Relaxed structures: P63/mmc InGaO3(0001) on Fm-3m CeO2(111)

4 cells of InGaO3(0001) on 3 of CeO2(111), with [2-1-10] along [1-21]; the film is strained by +0.0% and +0.0% in the plane and +0.1% along its normal. The learned potential PET-MAD placed the film on the substrate, for up to three pairs of terminations. DFT then relaxed up to 6 Å on each side of the interface, with the rest of the substrate held and the rest of the film rigid, and the same atoms of each slab alone.

The strained slab of P63/mmc InGaO3(0001) alone (12 Ga, 12 In and 36 O atoms), relaxed in r2SCAN+rVV10:
60
Lattice="0 6.6408 0 -5.7511 -3.3204 0 0 0 33.6" pbc="T T F"
O -1.196 -0.006 7.208
O -1.196 3.314 7.208
Ga -1.262 1.654 7.904
Ga -1.262 4.974 7.904
O -4.674 -0.005 9.745
O -1.694 1.655 9.669
O -4.674 3.315 9.745
O -1.694 4.975 9.669
In -3.709 -1.665 10.705
In -3.709 1.655 10.705
In -0.751 -0.005 10.871
In -0.751 3.315 10.871
O -2.691 -0.005 11.796
O -2.691 3.315 11.796
O -5.587 -1.665 11.873
O -5.587 1.655 11.873
Ga -5.573 -1.665 13.79
O -3.655 -1.665 13.791
Ga -2.697 -0.005 13.79
O -0.78 -0.005 13.791
Ga -5.573 1.655 13.79
O -3.655 1.655 13.791
Ga -2.697 3.316 13.79
O -0.78 3.316 13.791
O -5.573 -1.664 15.746
O -2.697 -0.004 15.746
O -5.573 1.657 15.746
O -2.697 3.317 15.746
In -3.655 -1.664 16.8
In -0.779 -0.004 16.8
In -3.655 1.656 16.8
In -0.779 3.316 16.8
O -4.613 -0.006 17.854
O -1.737 1.655 17.854
O -4.613 3.315 17.854
O -1.737 4.975 17.854
O -3.654 -1.666 19.811
Ga -4.613 -0.005 19.811
O -0.778 -0.006 19.811
O -3.654 1.655 19.811
Ga -1.737 1.655 19.811
Ga -4.613 3.316 19.811
O -0.778 3.315 19.811
Ga -1.737 4.976 19.811
O -4.603 -0.004 21.731
O -4.603 3.316 21.731
O -1.754 1.654 21.807
O -1.754 4.975 21.807
In -3.691 -1.665 22.737
In -3.691 1.655 22.737
In -0.733 -0.005 22.896
In -0.733 3.316 22.896
O -5.525 -1.664 23.851
O -2.748 -0.004 23.939
O -5.525 1.656 23.851
O -2.748 3.317 23.939
Ga -3.151 -0.004 25.715
Ga -3.151 3.316 25.715
O -3.227 -1.664 26.418
O -3.227 1.656 26.418
